Relaxed structures from a DFT study of the reaction H* + H* → H2(g) (recombinative desorption) with one atom from each of two neighbouring top atoms that aren't dimerised (GeH-H and GeH-H) on H-covered Ge(001)-2×1, strained by −1.5% in its plane

They can include metastable forms and reference structures, such as a clean host or a free molecule. Learned potentials proposed many of the starting structures, and made any amorphous part.

A slab (Ge112H50), relaxed in r2SCAN+rVV10 with the first 64 atoms held:
162
Lattice="15.761 0 0 0 15.761 0 0 0 27.5" pbc="T T F"
H 1.97 0.81 6
H 5.91 0.81 6
H 9.851 0.81 6
H 13.791 0.81 6
H 1.97 3.13 6
H 5.91 3.13 6
H 9.851 3.13 6
H 13.791 3.13 6
H 1.97 4.751 6
H 5.91 4.751 6
H 9.851 4.751 6
H 13.791 4.751 6
H 1.97 7.07 6
H 5.91 7.07 6
H 9.851 7.07 6
H 13.791 7.07 6
H 1.97 8.691 6
H 5.91 8.691 6
H 9.851 8.691 6
H 13.791 8.691 6
H 1.97 11.01 6
H 5.91 11.01 6
H 9.851 11.01 6
H 13.791 11.01 6
H 1.97 12.631 6
H 5.91 12.631 6
H 9.851 12.631 6
H 13.791 12.631 6
H 1.97 14.951 6
H 5.91 14.951 6
H 9.851 14.951 6
H 13.791 14.951 6
Ge 1.97 1.97 7.013
Ge 5.91 1.97 7.013
Ge 9.851 1.97 7.013
Ge 13.791 1.97 7.013
Ge 1.97 5.91 7.013
Ge 5.91 5.91 7.013
Ge 9.851 5.91 7.013
Ge 13.791 5.91 7.013
Ge 1.97 9.851 7.013
Ge 5.91 9.851 7.013
Ge 9.851 9.851 7.013
Ge 13.791 9.851 7.013
Ge 1.97 13.791 7.013
Ge 5.91 13.791 7.013
Ge 9.851 13.791 7.013
Ge 13.791 13.791 7.013
Ge 0 1.97 8.442
Ge 3.94 1.97 8.442
Ge 7.88 1.97 8.442
Ge 11.821 1.97 8.442
Ge 0 5.91 8.442
Ge 3.94 5.91 8.442
Ge 7.88 5.91 8.442
Ge 11.821 5.91 8.442
Ge 0 9.851 8.442
Ge 3.94 9.851 8.442
Ge 7.88 9.851 8.442
Ge 11.821 9.851 8.442
Ge 0 13.791 8.442
Ge 3.94 13.791 8.442
Ge 7.88 13.791 8.442
Ge 11.821 13.791 8.442
Ge 3.972 0 9.866
Ge 7.848 0 9.865
Ge 11.853 0 9.865
Ge 15.73 0 9.866
Ge 3.964 3.936 9.856
Ge 7.864 3.945 9.875
Ge 11.836 3.944 9.875
Ge 15.737 3.936 9.856
Ge 3.97 7.88 9.864
Ge 7.842 7.881 9.865
Ge 11.859 7.88 9.865
Ge 15.731 7.881 9.864
Ge 3.964 11.825 9.856
Ge 7.865 11.817 9.875
Ge 11.837 11.816 9.875
Ge 15.737 11.825 9.856
Ge 1.97 0 11.212
Ge 9.85 0 11.21
Ge 1.97 3.939 11.211
Ge 1.97 7.88 11.212
Ge 9.85 7.881 11.201
Ge 1.97 11.822 11.211
Ge 5.902 3.924 11.348
Ge 13.799 3.924 11.348
Ge 9.85 3.979 11.265
Ge 5.902 11.837 11.348
Ge 9.851 11.782 11.266
Ge 13.799 11.837 11.348
Ge 5.911 0 11.375
Ge 13.79 0 11.375
Ge 5.905 7.881 11.375
Ge 13.796 7.88 11.375
Ge 1.97 1.97 12.594
Ge 9.85 1.972 12.598
Ge 1.97 5.909 12.592
Ge 1.97 9.852 12.592
Ge 1.97 13.791 12.595
Ge 9.85 13.789 12.598
Ge 9.85 5.979 12.663
Ge 9.85 9.782 12.663
Ge 5.91 1.972 12.845
Ge 13.791 1.971 12.845
Ge 5.898 5.879 12.812
Ge 13.803 5.879 12.812
Ge 5.898 9.882 12.812
Ge 13.803 9.881 12.812
Ge 5.91 13.79 12.845
Ge 13.791 13.789 12.845
Ge 0.102 5.906 14.149
Ge 3.837 5.906 14.148
Ge 0.102 9.854 14.148
Ge 3.837 9.855 14.148
Ge 0.107 1.971 14.158
Ge 3.833 1.971 14.158
Ge 7.988 1.971 14.161
Ge 11.713 1.97 14.161
Ge 7.937 5.906 14.165
Ge 11.764 5.906 14.164
Ge 7.936 9.855 14.164
Ge 11.764 9.855 14.165
Ge 0.107 13.79 14.158
Ge 3.833 13.79 14.159
Ge 7.988 13.791 14.161
Ge 11.713 13.79 14.161
Ge 0.726 0 15.44
Ge 3.214 0 15.44
Ge 8.606 0 15.446
Ge 11.095 0 15.447
Ge 0.726 3.943 15.439
Ge 3.214 3.943 15.439
Ge 8.605 3.945 15.445
Ge 11.097 3.944 15.444
Ge 0.726 7.88 15.423
Ge 3.214 7.88 15.423
Ge 0.726 11.818 15.439
Ge 3.214 11.818 15.439
Ge 8.604 11.817 15.444
Ge 11.096 11.817 15.445
Ge 7.736 7.881 15.552
Ge 11.965 7.88 15.552
H 6.32 7.881 16.148
H 13.382 7.88 16.147
H 8.722 7.882 16.723
H 10.98 7.879 16.723
H 0.168 -0.001 16.873
H 3.771 0.001 16.874
H 8.049 0 16.879
H 11.653 0 16.879
H 0.167 3.944 16.871
H 3.773 3.945 16.871
H 8.055 3.938 16.88
H 11.648 3.938 16.879
H 0.181 7.88 16.861
H 3.759 7.881 16.861
H 0.166 11.815 16.871
H 3.772 11.817 16.872
H 8.053 11.823 16.88
H 11.647 11.823 16.88

A slab (Ge112H48), relaxed in r2SCAN+rVV10 with the first 64 atoms held:
160
Lattice="15.761 0 0 0 15.761 0 0 0 27.5" pbc="T T F"
H 1.97 0.81 6
H 5.91 0.81 6
H 9.851 0.81 6
H 13.791 0.81 6
H 1.97 3.13 6
H 5.91 3.13 6
H 9.851 3.13 6
H 13.791 3.13 6
H 1.97 4.751 6
H 5.91 4.751 6
H 9.851 4.751 6
H 13.791 4.751 6
H 1.97 7.07 6
H 5.91 7.07 6
H 9.851 7.07 6
H 13.791 7.07 6
H 1.97 8.691 6
H 5.91 8.691 6
H 9.851 8.691 6
H 13.791 8.691 6
H 1.97 11.01 6
H 5.91 11.01 6
H 9.851 11.01 6
H 13.791 11.01 6
H 1.97 12.631 6
H 5.91 12.631 6
H 9.851 12.631 6
H 13.791 12.631 6
H 1.97 14.951 6
H 5.91 14.951 6
H 9.851 14.951 6
H 13.791 14.951 6
Ge 1.97 1.97 7.013
Ge 5.91 1.97 7.013
Ge 9.851 1.97 7.013
Ge 13.791 1.97 7.013
Ge 1.97 5.91 7.013
Ge 5.91 5.91 7.013
Ge 9.851 5.91 7.013
Ge 13.791 5.91 7.013
Ge 1.97 9.851 7.013
Ge 5.91 9.851 7.013
Ge 9.851 9.851 7.013
Ge 13.791 9.851 7.013
Ge 1.97 13.791 7.013
Ge 5.91 13.791 7.013
Ge 9.851 13.791 7.013
Ge 13.791 13.791 7.013
Ge 0 1.97 8.442
Ge 3.94 1.97 8.442
Ge 7.88 1.97 8.442
Ge 11.821 1.97 8.442
Ge 0 5.91 8.442
Ge 3.94 5.91 8.442
Ge 7.88 5.91 8.442
Ge 11.821 5.91 8.442
Ge 0 9.851 8.442
Ge 3.94 9.851 8.442
Ge 7.88 9.851 8.442
Ge 11.821 9.851 8.442
Ge 0 13.791 8.442
Ge 3.94 13.791 8.442
Ge 7.88 13.791 8.442
Ge 11.821 13.791 8.442
Ge 3.969 0 9.865
Ge 7.85 -0.001 9.866
Ge 11.852 0.001 9.865
Ge 15.73 0 9.865
Ge 3.971 3.941 9.865
Ge 7.85 3.94 9.866
Ge 11.851 3.941 9.865
Ge 15.731 3.94 9.865
Ge 3.969 7.88 9.866
Ge 7.851 7.88 9.866
Ge 11.851 7.88 9.865
Ge 15.731 7.882 9.866
Ge 3.972 11.82 9.865
Ge 7.852 11.82 9.866
Ge 11.852 11.822 9.866
Ge 15.732 11.821 9.866
Ge 1.969 0 11.214
Ge 9.851 -0.001 11.213
Ge 1.971 3.941 11.214
Ge 9.851 3.94 11.213
Ge 1.97 7.88 11.212
Ge 9.851 7.88 11.213
Ge 1.971 11.822 11.213
Ge 9.851 11.818 11.214
Ge 5.91 0.001 11.373
Ge 13.791 0 11.372
Ge 5.911 3.94 11.372
Ge 13.791 3.94 11.372
Ge 5.911 7.879 11.372
Ge 13.79 7.882 11.373
Ge 5.911 11.821 11.372
Ge 13.791 11.822 11.373
Ge 1.969 1.971 12.595
Ge 9.85 1.97 12.594
Ge 1.973 5.912 12.596
Ge 9.851 5.911 12.594
Ge 9.851 9.848 12.596
Ge 1.969 9.85 12.594
Ge 1.969 13.791 12.596
Ge 9.854 13.79 12.594
Ge 5.909 1.971 12.846
Ge 13.79 1.97 12.844
Ge 5.911 5.909 12.845
Ge 13.792 5.91 12.843
Ge 5.91 9.85 12.844
Ge 13.791 9.852 12.844
Ge 5.911 13.791 12.844
Ge 13.791 13.792 12.846
Ge 0.103 1.971 14.157
Ge 3.832 1.971 14.158
Ge 7.987 1.969 14.158
Ge 11.713 1.971 14.157
Ge 0.107 5.911 14.156
Ge 3.835 5.91 14.16
Ge 7.987 5.91 14.158
Ge 11.717 5.91 14.157
Ge 3.833 9.85 14.155
Ge 7.986 9.848 14.158
Ge 11.714 9.85 14.159
Ge 0.106 9.851 14.157
Ge 0.108 13.79 14.16
Ge 3.834 13.791 14.157
Ge 7.988 13.789 14.155
Ge 11.714 13.791 14.159
Ge 0.725 0.002 15.443
Ge 3.214 0.001 15.442
Ge 11.095 0.002 15.441
Ge 0.725 3.941 15.44
Ge 3.213 3.941 15.444
Ge 8.609 3.939 15.44
Ge 11.097 3.941 15.44
Ge 0.726 7.881 15.442
Ge 3.215 7.881 15.441
Ge 8.607 7.879 15.442
Ge 11.095 7.879 15.442
Ge 0.727 11.82 15.442
Ge 3.215 11.821 15.438
Ge 8.607 11.821 15.439
Ge 11.094 11.819 15.44
Ge 8.607 15.758 15.439
H 0.169 0.002 16.877
H 3.771 0.003 16.875
H 11.651 0.004 16.874
H 0.165 3.942 16.871
H 3.771 3.939 16.876
H 8.055 3.938 16.874
H 11.658 3.942 16.871
H 0.174 7.88 16.876
H 3.772 7.885 16.873
H 8.048 7.876 16.874
H 11.657 7.88 16.873
H 0.172 11.816 16.876
H 3.775 11.816 16.87
H 8.053 11.822 16.873
H 11.651 11.824 16.874
H 8.053 15.754 16.874
